Relaxed crystal structures

Rh2ZnGe (Fm-3m), relaxed in r2SCAN:
{"group": "Fm-3m", "cell": {"a": 5.997}, "sites": [["Rh", "8c", 0.25, 0.25, 0.25], ["Zn", "4a", 0, 0, 0], ["Ge", "4b", 0.5, 0.5, 0.5]]}

Rh2Au2Zn3 (I4/mmm), relaxed in r2SCAN:
{"group": "I4/mmm", "cell": {"a": 3.032, "c": 22.145}, "sites": [["Zn", "2a", 0, 0, 0], ["Rh", "4e", 0, 0, 0.4332], ["Zn", "4e", 0, 0, 0.1304], ["Au", "4e", 0, 0, 0.2961]]}

RhAuZn (P4/nmm), relaxed in r2SCAN:
{"group": "P4/nmm", "origin": 2, "cell": {"a": 2.809, "c": 11.385}, "sites": [["Rh", "2c", 0.25, 0.25, 0.078], ["Zn", "2c", 0.25, 0.25, 0.771], ["Au", "2c", 0.25, 0.25, 0.3986]]}

RhAuZn (Pmma), relaxed in r2SCAN:
{"group": "Pmma", "cell": {"a": 4.358, "b": 3.054, "c": 13.413}, "sites": [["Rh", "2e", 0.25, 0, 0.0708], ["Rh", "2e", 0.25, 0, 0.7606], ["Au", "2e", 0.25, 0, 0.3794], ["Au", "2f", 0.25, 0.5, 0.5726], ["Zn", "2f", 0.25, 0.5, 0.2216], ["Zn", "2f", 0.25, 0.5, 0.9154]]}

Rh2Au3Zn3 (Pmma), relaxed in r2SCAN:
{"group": "Pmma", "cell": {"a": 4.314, "b": 3.067, "c": 18.235}, "sites": [["Rh", "2e", 0.25, 0, 0.0557], ["Zn", "2f", 0.25, 0.5, 0.9421], ["Rh", "2e", 0.25, 0, 0.8268], ["Zn", "2f", 0.25, 0.5, 0.1673], ["Au", "2e", 0.25, 0, 0.2898], ["Zn", "2f", 0.25, 0.5, 0.7158], ["Au", "2e", 0.25, 0, 0.5989], ["Au", "2f", 0.25, 0.5, 0.4512]]}

Rh2Au3Zn3 (P21/m), no spin, relaxed in r2SCAN:
{"group": "P2_1/m", "cell": {"a": 3.071, "b": 4.24, "c": 18.631, "beta": 93.66}, "sites": [["Rh", "2e", 0.0215, 0.25, 0.0549], ["Zn", "2e", 0.4775, 0.25, 0.943], ["Rh", "2e", 0.9331, 0.25, 0.8292], ["Zn", "2e", 0.5643, 0.25, 0.1648], ["Au", "2e", 0.1112, 0.25, 0.2866], ["Zn", "2e", 0.391, 0.25, 0.7204], ["Au", "2e", 0.8463, 0.25, 0.6059], ["Au", "2e", 0.688, 0.25, 0.4558]]}

Rh2Ag3Zn3 (Pmma), relaxed in r2SCAN:
{"group": "Pmma", "cell": {"a": 4.37, "b": 3.01, "c": 18.111}, "sites": [["Rh", "2e", 0.25, 0, 0.0573], ["Zn", "2f", 0.25, 0.5, 0.9426], ["Rh", "2e", 0.25, 0, 0.8261], ["Zn", "2f", 0.25, 0.5, 0.1713], ["Ag", "2e", 0.25, 0, 0.3004], ["Zn", "2f", 0.25, 0.5, 0.7157], ["Ag", "2e", 0.25, 0, 0.5931], ["Ag", "2f", 0.25, 0.5, 0.4505]]}

Rh2AuZn2 (Pmma), relaxed in r2SCAN:
{"group": "Pmma", "cell": {"a": 4.293, "b": 3.014, "c": 22.069}, "sites": [["Rh", "2e", 0.25, 0, 0.0459], ["Zn", "2f", 0.25, 0.5, 0.9509], ["Rh", "2e", 0.25, 0, 0.8556], ["Zn", "2f", 0.25, 0.5, 0.1399], ["Rh", "2e", 0.25, 0, 0.234], ["Zn", "2f", 0.25, 0.5, 0.7594], ["Rh", "2e", 0.25, 0, 0.6635], ["Zn", "2f", 0.25, 0.5, 0.326], ["Au", "2e", 0.25, 0, 0.4221], ["Au", "2f", 0.25, 0.5, 0.5432]]}

Rh3Au3Zn4 (Pmma), relaxed in r2SCAN:
{"group": "Pmma", "cell": {"a": 4.288, "b": 3.14, "c": 21.777}, "sites": [["Rh", "2e", 0.25, 0, 0.0508], ["Zn", "2f", 0.25, 0.5, 0.9568], ["Au", "2e", 0.25, 0, 0.8551], ["Zn", "2f", 0.25, 0.5, 0.1438], ["Rh", "2e", 0.25, 0, 0.2368], ["Zn", "2f", 0.25, 0.5, 0.7523], ["Rh", "2e", 0.25, 0, 0.6594], ["Zn", "2f", 0.25, 0.5, 0.3301], ["Au", "2e", 0.25, 0, 0.4265], ["Au", "2f", 0.25, 0.5, 0.5445]]}
